Relaxed structures from a DFT study of these cases:
- the reaction Ni(N2H4)* + N2H4(g) → Ni(N2H4)2* at a top Ni atom (originally bonded to 5 Cl) on NiCl2(10-14)
- the reaction Ni(N2H4)2* + 2 Cl* → Ni vacancy + NiCl2(N2H4)2(g) at a top Ni atom (originally bonded to 5 Cl) on NiCl2(10-14)
- the reaction Ni* + 2 Cl* → Ni vacancy + NiCl2(g) at a top Ni atom (originally bonded to 5 Cl) on NiCl2(10-14)
- the reaction Ni* + 2 Cl* + 2 N2H4(g) → Ni vacancy + NiCl2(N2H4)2(g) at a top Ni atom (originally bonded to 5 Cl) on NiCl2(10-14)
- the etch reaction NiCl2(s) + 2 N2H4(g) → NiCl2(N2H4)2(g) of bulk NiCl2 (R-3m)
- a top Ni atom (originally bonded to 5 Cl) carrying 1 N2H4 on NiCl2(10-14)
- a top Ni atom (originally bonded to 5 Cl) carrying 2 N2H4 on NiCl2(10-14)

They can include metastable forms and reference structures, such as a clean host or a free molecule. Learned potentials proposed many of the starting structures, and made any amorphous part.

A slab (48 Cl, 8 H, 4 N and 24 Ni atoms, net moment 48 μB), relaxed in r2SCAN+rVV10 with the first 18 atoms held:
84
Lattice="12.4831 0 0 -4.6805 11.5724 0 0 0 27.5" pbc="T T F"
Cl 9.55 1.821 6
Cl 6.689 3.749 6
Cl 3.828 5.678 6
Cl 0.968 7.607 6
Cl -1.893 9.536 6
Cl 7.73 11.464 6
Cl 4.924 1.132 6.312
Cl 2.064 3.06 6.312
Cl -0.797 4.989 6.312
Cl 8.825 6.918 6.312
Cl 5.965 8.847 6.312
Cl 3.104 10.775 6.312
Ni 7.295 1.563 6.384
Ni 4.435 3.492 6.384
Ni 1.574 5.42 6.384
Ni -1.287 7.349 6.384
Ni 8.336 9.278 6.384
Ni 5.475 11.207 6.384
Ni 4.86 1.047 8.733
Cl 7.214 1.448 8.702
Cl -0.307 2.581 8.712
Ni 2.016 2.979 8.727
Cl 4.375 3.387 8.706
Cl 9.26 4.533 8.725
Ni -0.857 4.905 8.704
Cl 1.512 5.328 8.698
Ni 8.764 6.834 8.723
Cl -1.359 7.259 8.699
Ni 5.903 8.743 8.712
Cl 8.251 9.171 8.704
Ni 3.043 10.687 8.712
Cl 5.4 11.077 8.7
Cl 2.525 0.644 8.797
Cl 6.403 6.415 8.795
Cl 3.546 8.349 8.778
Cl 0.695 10.283 8.791
Cl 9.759 2.136 10.899
Cl 4.827 0.984 11.14
Ni -0.423 2.506 11.104
Cl 1.963 2.926 11.114
Ni 9.243 4.402 11.126
Cl -0.892 4.861 11.064
Cl 8.716 6.759 11.113
Cl 5.859 8.683 11.118
Cl 3.011 10.624 11.127
Cl 0.139 0.173 11.228
Ni 2.457 0.604 11.213
Cl 4.022 5.952 11.242
Ni 6.392 6.332 11.195
Cl 1.156 7.892 11.227
Ni 3.507 8.277 11.16
Cl -1.709 9.822 11.238
Ni 0.63 10.233 11.18
Cl 6.865 3.995 11.342
H 5.553 10.678 12.595
H 9.335 1.099 12.672
Cl -0.398 2.513 13.462
Cl 9.249 4.387 13.483
Ni 1.087 7.836 13.546
N 5.749 11.195 13.454
Cl 2.412 0.526 13.63
N 9.467 0.696 13.608
Ni 4.001 5.875 13.56
Cl 6.359 6.347 13.616
Cl 3.49 8.267 13.594
Ni -1.825 9.773 13.557
Cl 0.613 10.181 13.597
Ni 12.405 0.168 13.7
Ni 6.929 4.018 13.737
H 8.568 0.317 13.905
Cl 4.626 3.725 14.014
Cl 1.725 5.659 13.959
Cl -1.162 7.58 13.957
Cl 8.409 9.495 13.963
H 5.614 10.555 14.233
Ni 10.063 2.253 14.784
Cl 7.579 2.429 15.303
H -0.329 4.521 15.53
Cl 11.541 0.643 15.942
H 9.972 4.458 16.08
N 10.518 3.608 16.2
H -0.043 3.181 16.379
N -0.586 4.043 16.392
H 10.227 3.23 17.099

A slab (48 Cl, 8 H, 4 N and 24 Ni atoms, net moment 48 μB), relaxed in r2SCAN+rVV10 with the first 18 atoms held:
84
Lattice="12.4831 0 0 -4.6805 11.5724 0 0 0 27.5" pbc="T T F"
Cl 9.55 1.821 6
Cl 6.689 3.749 6
Cl 3.828 5.678 6
Cl 0.968 7.607 6
Cl -1.893 9.536 6
Cl 7.73 11.464 6
Cl 4.924 1.132 6.312
Cl 2.064 3.06 6.312
Cl -0.797 4.989 6.312
Cl 8.825 6.918 6.312
Cl 5.965 8.847 6.312
Cl 3.104 10.775 6.312
Ni 7.295 1.563 6.384
Ni 4.435 3.492 6.384
Ni 1.574 5.42 6.384
Ni -1.287 7.349 6.384
Ni 8.336 9.278 6.384
Ni 5.475 11.207 6.384
Ni 4.87 1.061 8.729
Cl 7.235 1.468 8.702
Ni 1.993 2.969 8.738
Cl 4.362 3.395 8.703
Ni -0.867 4.884 8.732
Cl 1.493 5.31 8.705
Cl 6.403 6.426 8.746
Ni 8.764 6.815 8.712
Cl -1.362 7.23 8.702
Cl 3.551 8.373 8.745
Ni 5.91 8.76 8.691
Cl 8.265 9.164 8.696
Ni 3.056 10.708 8.709
Cl 5.412 11.106 8.702
Cl 2.535 0.655 8.775
Cl -0.361 2.566 8.782
Cl 9.264 4.482 8.774
Cl 0.716 10.304 8.767
Cl 4.847 1.001 11.124
Cl 1.954 2.917 11.126
Cl -0.921 4.824 11.123
Ni 6.371 6.368 11.131
Cl 8.71 6.771 11.085
Ni 3.509 8.307 11.122
Cl 5.864 8.699 11.074
Cl 3.032 10.646 11.12
Cl 0.18 0.162 11.171
Ni 2.49 0.592 11.191
Ni -0.421 2.471 11.192
Cl 6.848 4.043 11.223
Ni 9.219 4.433 11.178
Cl 4.002 5.983 11.181
Cl 1.173 7.904 11.184
Cl -1.657 9.815 11.161
Ni 0.663 10.25 11.154
Cl 9.678 2.097 11.338
H 5.673 11.243 12.348
N 5.919 11.03 13.313
H 5.82 10.022 13.435
Cl -0.453 2.377 13.532
Ni 6.764 4.071 13.546
Ni 3.942 5.927 13.501
Ni 1.099 7.835 13.503
Ni -1.754 9.703 13.477
Cl 2.463 0.458 13.59
Cl 9.134 4.548 13.566
Cl 6.291 6.395 13.55
Cl 3.493 8.305 13.562
Cl 0.638 10.171 13.568
Cl 8.514 9.293 13.714
Ni -4.614 11.559 13.697
Ni 9.646 2.207 13.922
Cl 4.51 3.769 13.915
Cl 1.706 5.671 13.926
Cl -1.122 7.524 13.894
H 4.053 11.346 14.041
N 9.673 0.155 14.157
Cl 7.288 1.968 14.186
H 5.331 11.538 15.106
H 10.597 4.444 15.677
N 10.02 2.547 15.906
Cl 12.169 0.084 15.972
H -0.704 3.435 16.128
H 10.544 1.73 16.241
N 10.814 3.69 16.325
H 9.155 2.59 16.439

A slab (48 Cl, 8 H, 4 N and 24 Ni atoms, net moment 48 μB), relaxed in r2SCAN+rVV10 with the first 18 atoms held:
84
Lattice="12.4831 0 0 -4.6805 11.5724 0 0 0 27.5" pbc="T T F"
Cl 9.55 1.821 6
Cl 6.689 3.749 6
Cl 3.828 5.678 6
Cl 0.968 7.607 6
Cl -1.893 9.536 6
Cl 7.73 11.464 6
Cl 4.924 1.132 6.312
Cl 2.064 3.06 6.312
Cl -0.797 4.989 6.312
Cl 8.825 6.918 6.312
Cl 5.965 8.847 6.312
Cl 3.104 10.775 6.312
Ni 7.295 1.563 6.384
Ni 4.435 3.492 6.384
Ni 1.574 5.42 6.384
Ni -1.287 7.349 6.384
Ni 8.336 9.278 6.384
Ni 5.475 11.207 6.384
Ni 4.871 1.061 8.729
Cl 7.233 1.469 8.702
Ni 1.994 2.968 8.738
Cl 4.361 3.396 8.703
Ni -0.866 4.882 8.733
Cl 1.492 5.31 8.704
Cl 6.406 6.423 8.745
Ni 8.764 6.814 8.713
Cl -1.364 7.229 8.702
Cl 3.554 8.371 8.746
Ni 5.911 8.758 8.69
Cl 8.263 9.165 8.696
Ni 3.057 10.708 8.708
Cl 5.411 11.106 8.701
Cl 2.538 0.652 8.774
Cl -0.358 2.563 8.78
Cl 9.266 4.478 8.778
Cl 0.718 10.302 8.768
Cl 4.849 1 11.125
Cl 1.957 2.914 11.125
Cl -0.917 4.818 11.124
Ni 6.371 6.367 11.132
Cl 8.711 6.769 11.086
Ni 3.51 8.307 11.121
Cl 5.868 8.696 11.072
Cl 3.035 10.646 11.118
Cl 0.179 0.161 11.168
Ni 2.49 0.591 11.19
Ni -0.421 2.468 11.188
Cl 6.843 4.044 11.222
Ni 9.22 4.431 11.179
Cl 4.001 5.985 11.18
Cl 1.172 7.906 11.183
Cl -1.658 9.817 11.163
Ni 0.664 10.251 11.155
Cl 9.674 2.091 11.338
H 5.679 11.236 12.343
N 5.921 11.023 13.309
H 5.823 10.014 13.431
Cl -0.455 2.371 13.527
Ni 6.761 4.068 13.543
Ni 3.943 5.927 13.499
Ni 1.099 7.839 13.503
Ni -1.754 9.702 13.479
Cl 2.461 0.46 13.59
Cl 9.135 4.543 13.563
Cl 6.291 6.394 13.553
Cl 3.496 8.308 13.56
Cl 0.639 10.172 13.569
Cl 8.515 9.293 13.719
Ni -4.615 11.557 13.699
Ni 9.643 2.2 13.913
Cl 4.506 3.768 13.914
Cl 1.707 5.674 13.916
Cl -1.12 7.525 13.903
H 4.052 11.335 14.031
N 9.671 0.146 14.15
Cl 7.284 1.961 14.174
H 5.327 11.53 15.1
H -1.776 4.392 15.632
N 10.002 2.543 15.897
Cl 12.159 0.094 15.974
H -0.682 3.327 16.169
H 10.478 1.707 16.254
N 10.848 3.649 16.312
H 9.131 2.639 16.414

A slab (48 Cl, 8 H, 4 N and 24 Ni atoms, net moment 48 μB), relaxed in r2SCAN+rVV10 with the first 18 atoms held:
84
Lattice="12.4831 0 0 -4.6805 11.5724 0 0 0 27.5" pbc="T T F"
Cl 9.55 1.821 6
Cl 6.689 3.749 6
Cl 3.828 5.678 6
Cl 0.968 7.607 6
Cl -1.893 9.536 6
Cl 7.73 11.464 6
Cl 4.924 1.132 6.312
Cl 2.064 3.06 6.312
Cl -0.797 4.989 6.312
Cl 8.825 6.918 6.312
Cl 5.965 8.847 6.312
Cl 3.104 10.775 6.312
Ni 7.295 1.563 6.384
Ni 4.435 3.492 6.384
Ni 1.574 5.42 6.384
Ni -1.287 7.349 6.384
Ni 8.336 9.278 6.384
Ni 5.475 11.207 6.384
Ni 4.868 1.06 8.729
Cl 7.231 1.469 8.701
Ni 1.99 2.966 8.743
Cl 4.357 3.394 8.703
Ni -0.865 4.88 8.737
Cl 1.491 5.307 8.706
Cl 6.408 6.427 8.741
Ni 8.767 6.814 8.715
Cl -1.362 7.229 8.704
Cl 3.554 8.373 8.744
Ni 5.912 8.761 8.689
Cl 8.267 9.163 8.697
Ni 3.057 10.708 8.709
Cl 5.412 11.108 8.701
Cl 2.533 0.653 8.778
Cl -0.36 2.561 8.791
Cl 9.268 4.48 8.778
Cl 0.717 10.304 8.767
Cl 4.846 1.002 11.123
Cl 1.949 2.912 11.136
Cl -0.924 4.817 11.132
Ni 6.374 6.371 11.125
Cl 8.715 6.764 11.092
Ni 3.513 8.31 11.118
Cl 5.87 8.696 11.072
Cl 3.038 10.648 11.118
Cl 0.173 0.159 11.192
Ni 2.487 0.589 11.195
Ni -0.424 2.467 11.207
Cl 6.843 4.051 11.195
Ni 9.218 4.427 11.184
Cl 4.004 5.986 11.177
Cl 1.177 7.909 11.18
Cl -1.652 9.816 11.163
Ni 0.668 10.254 11.153
Cl 9.674 2.082 11.334
H 5.7 11.103 12.391
N 5.94 10.96 13.37
Ni 6.749 4.056 13.51
Ni 3.943 5.928 13.494
Cl 6.295 6.388 13.55
Ni 1.107 7.839 13.5
Ni -1.74 9.706 13.478
Cl 2.473 0.46 13.589
Cl -0.487 2.369 13.553
Cl 9.118 4.501 13.581
Cl 3.5 8.308 13.557
H 5.874 9.958 13.552
Cl 0.65 10.175 13.569
Cl 8.534 9.282 13.727
Ni -4.605 11.549 13.718
Ni 9.6 2.134 13.859
Cl 4.504 3.767 13.911
Cl 1.711 5.676 13.919
Cl -1.109 7.529 13.892
Cl 7.233 1.902 14.008
H 4.051 11.265 14.034
N 9.659 0.1 14.157
H 5.26 11.552 15.136
N 9.925 2.352 15.876
Cl 12.237 0.093 15.985
H 10.857 1.939 16.012
H 9.955 3.33 16.164
H 8.082 1.848 16.438
N 9.026 1.559 16.668
H 9.194 1.725 17.655

A molecule (2 Cl, 8 H, 4 N and 1 Ni atoms, net moment 2 μB), relaxed in r2SCAN+rVV10:
15
pbc="F F F"
Ni 0.346 -0.667 -1.058
Cl 0.638 0.953 -2.52
Cl 0.257 -2.779 -0.505
N 1.292 0.198 0.506
N 2.037 -0.694 1.357
H 0.563 0.712 1.002
H 1.935 0.882 0.12
H 1.939 -0.4 2.322
H 1.61 -1.61 1.25
N -1.535 -0.133 -0.518
N -1.543 1.234 -0.067
H -1.831 -0.735 0.243
H -2.16 -0.29 -1.307
H -1.051 1.75 -0.796
H -2.497 1.58 -0.028

A molecule (2 Cl, 8 H, 4 N and 1 Ni atoms, net moment 2 μB), relaxed in r2SCAN+rVV10:
15
pbc="F F F"
Ni 0.291 1.27 -0.467
Cl -1.898 1.557 -0.502
Cl 2.323 1.948 -0.882
N 0.355 -0.513 -1.426
N -0.624 -1.438 -0.92
H 1.28 -0.912 -1.304
H 0.235 -0.322 -2.42
H -1.483 -0.894 -0.846
H -0.778 -2.183 -1.594
N 0.537 0.683 1.437
N -0.45 -0.201 2.049
H 1.446 0.245 1.562
H 0.575 1.511 2.028
H -1.338 0.261 1.853
H -0.471 -1.012 1.433

A molecule (2 Cl, 8 H, 4 N and 1 Ni atoms), relaxed in r2SCAN+rVV10:
15
pbc="F F F"
Ni -0.129 0.371 0.41
Cl -0.737 -1.34 1.576
Cl 0.52 1.968 -0.885
N -1.872 0.5 -0.303
N -2.113 -0.342 -1.466
H -2.071 1.453 -0.595
H -2.565 0.228 0.39
H -1.387 -0.072 -2.126
H -1.861 -1.277 -1.154
N 1.628 0.199 1.077
N 2.477 -0.704 0.312
H 2.101 1.099 1.08
H 1.618 -0.16 2.028
H 1.958 -1.58 0.293
H 2.434 -0.343 -0.639
